Relaxed structures: I41/amd HfSiO4(101) on P42/mnm MgF2(110)

2 cells of HfSiO4(101) on 3 of MgF2(110), with [010] along [1-10]; the film is strained by +2.5% and −1.1% in the plane and −0.7% along its normal. The learned potential PET-MAD placed the film on the substrate, for up to three pairs of terminations. DFT then relaxed up to 6 Å on each side of the interface, with the rest of the substrate held and the rest of the film rigid, and the same atoms of each slab alone.

The interface (72 F, 20 Hf, 36 Mg, 80 O and 20 Si atoms), relaxed in r2SCAN+rVV10:
228
Lattice="0 6.4861 0 -9.08 0 0 0 0 56" pbc="T T F"
F -6.056 0.006 7.593
F -3.029 0.006 7.593
F -0.003 0.006 7.593
Mg -7.568 0.001 8.744
Mg -4.542 0.001 8.744
Mg -1.515 0.001 8.744
F -7.565 2.018 8.792
F -4.538 2.018 8.792
F -1.512 2.018 8.792
F -7.565 4.469 8.78
F -4.538 4.469 8.78
F -1.511 4.469 8.78
Mg -9.078 3.244 8.999
Mg -6.052 3.244 8.999
Mg -3.025 3.244 8.999
F -6.055 6.482 10.15
F -3.029 6.482 10.15
F -0.002 6.482 10.15
F -6.053 3.248 10.906
F -3.027 3.248 10.906
F 0 3.248 10.906
Mg -6.053 0 12.123
Mg -3.026 0 12.123
Mg 0 0 12.123
F -7.566 1.288 12.156
F -4.54 1.288 12.156
F -1.513 1.288 12.156
Mg -7.567 3.245 12.203
Mg -4.54 3.245 12.203
Mg -1.513 3.245 12.203
F -7.566 5.201 12.161
F -4.539 5.201 12.161
F -1.513 5.201 12.161
F -6.053 3.243 13.454
F -3.027 3.243 13.454
F 0 3.243 13.454
F -6.053 0 14.137
F -3.027 0 14.137
F 0 0 14.137
Mg -7.567 0 15.417
Mg -4.54 0 15.417
Mg -1.513 0 15.417
F -7.567 1.963 15.417
F -4.54 1.963 15.417
F -1.513 1.963 15.417
Mg -6.053 3.243 15.417
Mg -3.027 3.243 15.417
Mg 0 3.243 15.417
F -7.567 4.523 15.417
F -4.54 4.523 15.417
F -1.513 4.523 15.417
F -6.053 0 16.697
F -3.027 0 16.697
F 0 0 16.697
F -6.053 3.243 17.38
F -3.027 3.243 17.38
F 0 3.243 17.38
Mg -6.053 0 18.66
Mg -3.027 0 18.66
Mg 0 0 18.66
F -7.567 1.28 18.66
F -4.54 1.28 18.66
F -1.513 1.28 18.66
Mg -7.567 3.243 18.66
Mg -4.54 3.243 18.66
Mg -1.513 3.243 18.66
F -7.567 5.206 18.66
F -4.54 5.206 18.66
F -1.513 5.206 18.66
F -6.053 3.243 19.94
F -3.027 3.243 19.94
F 0 3.243 19.94
F -6.053 0 20.623
F -3.027 0 20.623
F 0 0 20.623
F -1.596 1.943 21.907
F -7.536 1.967 21.895
F -4.55 1.95 21.928
Mg -6.047 3.245 21.925
Mg -0.037 3.196 21.859
F -4.542 4.512 21.912
F -1.548 4.497 21.927
Mg -7.58 6.483 21.926
Mg -4.544 6.479 21.864
Mg -3.064 3.231 21.986
F -7.595 4.502 21.964
Mg -1.498 6.464 21.963
F -9.047 0.148 23.185
F -6.028 6.396 23.178
F -3.096 6.426 23.188
F -0.117 3.066 23.763
F -5.99 3.207 23.922
F -3.209 3.222 24.155
F -1.261 5.188 24.668
Mg -7.645 3.165 24.894
F -7.564 1.135 25.098
Mg -3.016 6.258 25.098
Mg -6.124 6.35 25.104
F -4.595 1.096 25.239
Mg -1.569 3.264 25.165
F -7.625 5.11 25.181
F -1.693 1.169 25.353
Mg -0.023 6.469 25.439
F -4.737 5.083 25.537
Mg -4.757 3.038 25.629
F -0.004 2.851 26.162
F -2.543 4.722 26.42
F -6.559 2.881 26.454
O -8.746 0.149 27.595
O -4.156 3.127 27.639
O -3.945 0.619 27.9
Hf -8.191 2.242 28
Hf -3.687 5.137 28.102
O -8.369 4.17 28.218
O -1.189 2.21 28.368
O -5.722 5.222 28.374
Si -4.624 1.905 28.639
Si -0.079 5.464 28.71
O -6.285 1.855 28.805
O -1.74 5.324 28.853
Si -1.081 2.107 29.945
Si -5.65 5.231 29.962
O -8.509 1.997 30.058
O -3.992 5.149 30.121
O -4.343 2.071 30.26
O -8.92 5.563 30.348
O -1.855 0.906 30.722
O -6.416 4.044 30.732
O -1.75 3.312 30.795
O -6.299 6.458 30.784
Hf -6.618 2.006 31.043
Hf -2.054 5.347 31.066
Hf -3.127 2.074 32.083
Hf -7.676 5.296 32.097
O -3.418 0.019 32.417
O -7.978 3.259 32.417
O -7.933 0.852 32.451
O -3.404 4.091 32.46
O -5.341 2.061 32.684
O -0.8 5.315 32.696
Si -8.714 2.056 33.213
O -1.262 2.075 33.207
O -5.801 5.318 33.207
Si -4.174 5.299 33.213
O -3.535 2.033 34.314
Si -5.162 2.058 34.307
O -8.075 5.276 34.314
Si -0.622 5.301 34.307
O -8.505 2.056 34.817
O -3.965 5.299 34.817
O -1.36 0.022 35.108
O -5.888 0.858 35.125
O -5.9 3.265 35.108
O -1.348 4.101 35.125
Hf -1.678 2.058 35.409
Hf -6.218 5.302 35.409
Hf -7.229 2.055 36.491
Hf -2.689 5.298 36.491
O -7.564 0.013 36.772
O -3.002 0.849 36.795
O -3.024 3.256 36.772
O -7.542 4.092 36.795
O -0.401 2.063 37.084
O -4.941 5.306 37.084
O -5.371 2.075 37.587
Si -3.744 2.056 37.593
Si -8.284 5.299 37.593
O -0.831 5.318 37.587
O -7.645 2.033 38.695
Si -0.192 2.058 38.688
Si -4.732 5.301 38.688
O -3.105 5.276 38.695
O -3.535 2.056 39.198
O -8.075 5.299 39.198
O -5.469 0.022 39.489
O -0.917 0.858 39.505
O -0.929 3.265 39.489
O -5.457 4.101 39.505
Hf -5.787 2.058 39.79
Hf -1.248 5.302 39.79
Hf -2.259 2.055 40.872
Hf -6.799 5.298 40.872
O -2.593 0.013 41.152
O -7.112 0.849 41.176
O -7.133 3.256 41.152
O -2.572 4.092 41.176
O -4.511 2.063 41.464
O -9.051 5.306 41.464
Si -7.854 2.056 41.974
O -0.401 2.075 41.968
O -4.941 5.318 41.968
Si -3.314 5.299 41.974
O -2.675 2.033 43.075
Si -4.302 2.058 43.068
Si -8.842 5.301 43.068
O -7.215 5.276 43.075
O -7.644 2.056 43.578
O -3.104 5.299 43.578
O -0.514 0.023 43.842
O -5.066 0.856 43.843
O -5.054 3.266 43.842
O -0.526 4.099 43.843
Hf -0.785 2.06 44.198
Hf -5.325 5.303 44.198
Hf -6.421 2.058 45.235
Hf -1.881 5.301 45.235
O -6.635 0.019 45.538
O -2.085 0.852 45.544
O -2.095 3.262 45.538
O -6.625 4.095 45.544
O -8.593 2.062 45.954
O -4.053 5.305 45.954
O -4.476 2.053 46.178
O -9.017 5.296 46.178
Si -2.807 2.056 46.346
Si -7.348 5.299 46.346
Si -8.416 2.056 47.625
O -6.74 2.055 47.553
Si -3.876 5.299 47.625
O -2.2 5.298 47.553
O -2.732 2.056 47.922
O -7.272 5.299 47.922
Hf -4.773 2.055 48.182
Hf -0.233 5.298 48.182
O -4.489 0.098 48.372
O -9.029 0.769 48.365
O -9.029 3.341 48.372
O -4.489 4.012 48.365

The strained slab of I41/amd HfSiO4(101) alone (20 Hf, 80 O and 20 Si atoms), relaxed in r2SCAN+rVV10:
120
Lattice="0 6.4861 0 -9.08 0 0 0 0 33.6" pbc="T T F"
O -4.116 0.668 6.56
O -4.115 3.24 6.561
O -8.656 3.911 6.56
O -8.655 6.482 6.561
Hf -8.366 1.954 6.756
Hf -3.826 5.197 6.756
O -1.326 1.954 7.027
O -5.866 5.197 7.027
Si -4.725 1.954 7.317
Si -0.185 5.197 7.317
O -6.401 1.955 7.394
O -1.861 5.198 7.394
Si -1.248 1.955 8.603
Si -5.788 5.198 8.603
O -8.659 1.956 8.761
O -4.119 5.199 8.761
O -4.534 1.952 8.981
O -9.074 5.196 8.98
O -1.957 0.748 9.41
O -1.963 3.161 9.406
O -6.497 3.991 9.41
O -6.503 6.404 9.406
Hf -6.723 1.954 9.711
Hf -2.183 5.197 9.711
Hf -3.273 1.952 10.749
Hf -7.813 5.195 10.749
O -8.089 0.746 11.1
O -8.079 3.156 11.095
O -3.549 3.989 11.1
O -3.539 6.399 11.095
O -5.478 1.953 11.354
O -0.938 5.196 11.354
Si -8.846 1.955 11.874
O -1.394 1.974 11.868
O -5.934 5.217 11.868
Si -4.306 5.198 11.874
O -3.667 1.933 12.975
Si -5.294 1.958 12.969
O -8.207 5.176 12.975
Si -0.754 5.201 12.969
O -8.637 1.956 13.478
O -4.097 5.199 13.478
O -6.02 0.758 13.786
O -6.032 3.165 13.769
O -1.48 4.001 13.786
O -1.492 6.408 13.769
Hf -1.81 1.958 14.071
Hf -6.35 5.201 14.071
Hf -7.361 1.955 15.152
Hf -2.821 5.198 15.152
O -3.156 3.155 15.433
O -7.696 6.398 15.433
O -3.135 0.748 15.457
O -7.675 3.991 15.457
O -0.533 1.963 15.745
O -5.073 5.206 15.745
O -5.503 1.974 16.249
O -0.964 5.217 16.249
Si -3.876 1.955 16.255
Si -8.416 5.198 16.255
Si -0.324 1.958 17.349
Si -4.864 5.201 17.349
O -7.777 1.933 17.356
O -3.237 5.176 17.356
O -3.667 1.956 17.859
O -8.207 5.199 17.859
O -1.062 3.165 18.15
O -5.602 6.408 18.15
O -1.05 0.758 18.166
O -5.59 4.001 18.166
Hf -5.92 1.958 18.451
Hf -1.38 5.201 18.451
Hf -2.391 1.955 19.533
Hf -6.931 5.198 19.533
O -7.244 0.748 19.837
O -7.266 3.155 19.814
O -2.704 3.991 19.837
O -2.726 6.398 19.814
O -4.643 1.963 20.125
O -0.103 5.206 20.125
Si -7.986 1.955 20.635
O -0.533 1.974 20.629
O -5.073 5.217 20.629
Si -3.446 5.198 20.635
O -2.807 1.933 21.736
Si -4.434 1.958 21.729
Si -8.974 5.201 21.729
O -7.347 5.176 21.736
O -7.777 1.956 22.239
O -3.237 5.199 22.239
O -5.198 0.755 22.504
O -5.186 3.166 22.503
O -0.658 3.998 22.504
O -0.646 6.409 22.503
Hf -0.917 1.96 22.86
Hf -5.457 5.203 22.86
Hf -6.553 1.958 23.896
Hf -2.013 5.201 23.896
O -2.217 0.752 24.205
O -2.228 3.162 24.199
O -6.757 3.995 24.205
O -6.768 6.405 24.199
O -8.726 1.961 24.615
O -4.186 5.204 24.615
O -4.609 1.952 24.839
O -0.069 5.196 24.839
Si -2.94 1.956 25.007
Si -7.48 5.199 25.007
O -6.872 1.954 26.214
O -2.332 5.197 26.214
Si -8.549 1.956 26.286
Si -4.008 5.199 26.286
O -2.865 1.956 26.583
O -7.405 5.199 26.583
Hf -4.905 1.955 26.843
Hf -0.365 5.198 26.843
O -0.082 0.668 27.026
O -0.082 3.24 27.033
O -4.622 3.911 27.026
O -4.622 6.483 27.033
